Relaxed structures: Fm-3m KBr(100) on Immm K2PtS2(001)

5 cells of KBr(100) on 4 of K2PtS2(001), with [031] along [210]; the film is strained by −1.3% and −3.6% in the plane and +0.5% along its normal. The learned potential PET-MAD placed the film on the substrate, for up to three pairs of terminations. DFT then relaxed up to 6 Å on each side of the interface, with the rest of the substrate held and the rest of the film rigid, and the same atoms of each slab alone.

The interface (30 Br, 70 K, 20 Pt and 40 S atoms), relaxed in r2SCAN+rVV10:
160
Lattice="7.2203 7.0572 0 -7.2203 7.0572 0 0 0 56" pbc="T T F"
K -1.803 3.534 7.481
K 1.807 3.534 7.481
K -1.803 10.591 7.481
K 1.807 10.591 7.481
S -0.004 1.531 9.005
S -3.614 5.529 9.008
S -0.004 5.529 9.008
S 3.606 5.529 9.008
Pt -5.419 7.059 8.999
Pt -1.809 7.059 8.999
Pt 1.801 7.059 8.999
Pt 5.411 7.059 8.999
S -3.614 8.588 9.005
S -0.004 8.588 9.005
S 3.606 8.588 9.005
S -0.004 12.586 9.008
K -1.811 3.529 10.893
K 1.799 3.529 10.893
K -1.811 10.586 10.893
K 1.799 10.586 10.893
K 0.001 0 11.888
K -3.609 7.057 11.888
K 0.001 7.057 11.888
K 3.611 7.057 11.888
S -1.805 1.993 13.709
S 1.805 1.993 13.709
Pt -3.61 3.529 13.709
Pt 0 3.529 13.709
Pt 3.61 3.529 13.709
S -1.805 5.064 13.709
S 1.805 5.064 13.709
S -1.805 9.05 13.709
S 1.805 9.05 13.709
Pt 0 10.586 13.709
S -1.805 12.121 13.709
S 1.805 12.121 13.709
K 0 0 15.499
K -3.61 7.057 15.499
K 0 7.057 15.499
K 3.61 7.057 15.499
K -1.805 3.529 16.571
K 1.805 3.529 16.571
K -1.805 10.586 16.571
K 1.805 10.586 16.571
S 0 1.536 18.362
S -3.61 5.522 18.362
S 0 5.522 18.362
S 3.61 5.522 18.362
Pt -5.415 7.057 18.362
Pt -1.805 7.057 18.362
Pt 1.805 7.057 18.362
Pt 5.415 7.057 18.362
S -3.61 8.593 18.362
S 0 8.593 18.362
S 3.61 8.593 18.362
S 0 12.579 18.362
K -1.805 3.529 20.153
K 1.805 3.529 20.153
K -1.805 10.586 20.153
K 1.805 10.586 20.153
K 0 0 21.225
K -3.61 7.057 21.225
K 0 7.057 21.225
K 3.61 7.057 21.225
S -1.805 1.993 23.016
S 1.805 1.993 23.016
Pt -3.61 3.529 23.016
Pt 0 3.529 23.016
Pt 3.61 3.529 23.016
S -1.805 5.064 23.016
S 1.805 5.064 23.016
S -1.805 9.05 23.016
S 1.805 9.05 23.016
Pt 0 10.586 23.016
S -1.805 12.121 23.016
S 1.805 12.121 23.016
K -7.21 7.059 24.837
K -3.611 7.054 24.839
K 3.613 7.052 24.803
K -0.007 7.048 24.857
K -1.797 3.544 25.839
K -1.801 10.586 25.819
K 1.804 10.596 25.832
K 1.801 3.521 25.851
S 3.614 8.586 27.611
S -0.025 1.53 27.689
S -3.621 5.535 27.703
S 3.605 5.514 27.668
Pt -1.798 7.043 27.74
Pt 5.408 7.05 27.673
Pt -5.421 7.062 27.715
Pt 1.82 7.05 27.689
S -3.6 8.569 27.68
S 0.011 8.575 27.724
S -0.003 12.588 27.728
S 0.023 5.517 27.796
K -1.817 10.556 29.149
K -1.867 3.595 29.244
K 1.823 10.582 29.233
K 1.813 3.378 29.284
K 1.011 7.455 30.787
K 5.565 6.699 30.894
Br 3.929 9.41 31.865
Br -0.205 10.641 31.891
Br 2.761 4.924 31.955
Br -6.062 8.046 31.992
Br -1.713 6.322 32.066
K -4.673 5.251 32.189
K -3.059 9.125 32.265
K -0.264 3.659 32.495
K 2.657 5.097 35.298
Br 5.533 6.444 35.301
Br 1.144 7.856 35.343
K 4.009 9.208 35.257
K -0.263 10.678 35.28
Br -4.578 5.043 35.376
K -1.686 6.464 35.389
K -6.081 7.842 35.364
Br -3.187 9.269 35.414
Br -0.278 3.619 35.532
K -0.274 3.621 38.652
K -4.606 5.032 38.652
Br 2.614 5.032 38.652
Br -1.718 6.444 38.652
K 5.502 6.444 38.652
Br -6.05 7.855 38.652
K 1.17 7.855 38.652
K -3.162 9.267 38.652
Br 4.058 9.267 38.652
Br -0.274 10.678 38.652
Br -0.274 3.621 41.943
Br -4.606 5.032 41.943
K 2.614 5.032 41.943
K -1.718 6.444 41.943
Br 5.502 6.444 41.943
K -6.05 7.855 41.943
Br 1.17 7.855 41.943
Br -3.162 9.267 41.943
K 4.058 9.267 41.943
K -0.274 10.678 41.943
K -0.265 3.628 45.234
K -4.597 5.039 45.234
Br 2.621 5.041 45.224
Br -1.711 6.452 45.224
K 5.511 6.451 45.234
Br -6.043 7.863 45.224
K 1.179 7.862 45.234
K -3.153 9.274 45.234
Br 4.065 9.275 45.224
Br -0.267 10.686 45.224
Br -0.273 3.63 48.526
Br -4.605 5.042 48.526
K 2.616 5.039 48.499
K -1.716 6.45 48.499
Br 5.504 6.453 48.526
K -6.048 7.862 48.499
Br 1.171 7.864 48.526
Br -3.161 9.276 48.526
K 4.06 9.273 48.499
K -0.272 10.684 48.499

The strained slab of Fm-3m KBr(100) alone (30 Br and 30 K atoms), relaxed in r2SCAN+rVV10:
60
Lattice="7.2203 7.0572 0 -7.2203 7.0572 0 0 0 30.24" pbc="T T F"
K -0.282 3.632 6.907
K -4.612 5.043 6.921
Br 2.609 5.042 6.893
Br -1.718 6.451 6.897
K 5.497 6.451 6.922
Br -6.056 7.866 6.895
K 1.169 7.863 6.928
K -3.167 9.271 6.928
Br 4.053 9.277 6.89
Br -0.28 10.686 6.894
Br -0.274 3.611 10.19
Br -4.605 5.027 10.195
K 2.611 5.023 10.183
K -1.716 6.436 10.186
Br 5.5 6.435 10.196
K -6.05 7.847 10.187
Br 1.169 7.848 10.199
Br -3.162 9.261 10.202
K 4.06 9.26 10.185
K -0.271 10.673 10.183
K -0.277 3.61 13.477
K -4.609 5.021 13.477
Br 2.611 5.021 13.477
Br -1.721 6.433 13.477
K 5.499 6.433 13.477
Br -6.053 7.844 13.477
K 1.167 7.844 13.477
K -3.165 9.256 13.477
Br 4.055 9.256 13.477
Br -0.277 10.667 13.477
Br -0.277 3.61 16.767
Br -4.609 5.021 16.767
K 2.611 5.021 16.767
K -1.721 6.433 16.767
Br 5.499 6.433 16.767
K -6.053 7.844 16.767
Br 1.167 7.844 16.767
Br -3.165 9.256 16.767
K 4.055 9.256 16.767
K -0.277 10.667 16.767
Br 2.618 5.03 20.048
Br -1.714 6.441 20.048
Br -6.046 7.852 20.048
Br 4.062 9.264 20.048
Br -0.27 10.675 20.048
K -0.268 3.617 20.058
K -4.6 5.029 20.058
K 5.508 6.44 20.058
K 1.176 7.851 20.058
K -3.156 9.263 20.058
K 2.613 5.028 23.323
K -1.719 6.439 23.323
K -6.051 7.851 23.323
K 4.057 9.262 23.323
K -0.275 10.674 23.323
Br -0.276 3.619 23.35
Br -4.608 5.031 23.35
Br 5.5 6.442 23.35
Br 1.168 7.853 23.35
Br -3.164 9.265 23.35
